Relaxed crystal structures

BeCl2 (Ibam), relaxed in r2SCAN:
{"group": "Ibam", "cell": {"a": 10.068, "b": 5.403, "c": 5.229}, "sites": [["Be", "4a", 0, 0, 0.25], ["Cl", "8j", 0.1091, 0.2029, 0]]}

BeB2C (C2), relaxed in r2SCAN:
{"group": "C2", "cell": {"a": 8.439, "b": 4.822, "c": 3.328, "beta": 112.22}, "sites": [["B", "2a", 0, 0.33, 0], ["B", "2a", 0, 0.6751, 0], ["B", "4c", 0.1679, 0.1505, -0.0019], ["C", "4c", 0.1735, 0.8252, 0.0407], ["Be", "4c", 0.7162, -0.0211, 0.3615]]}
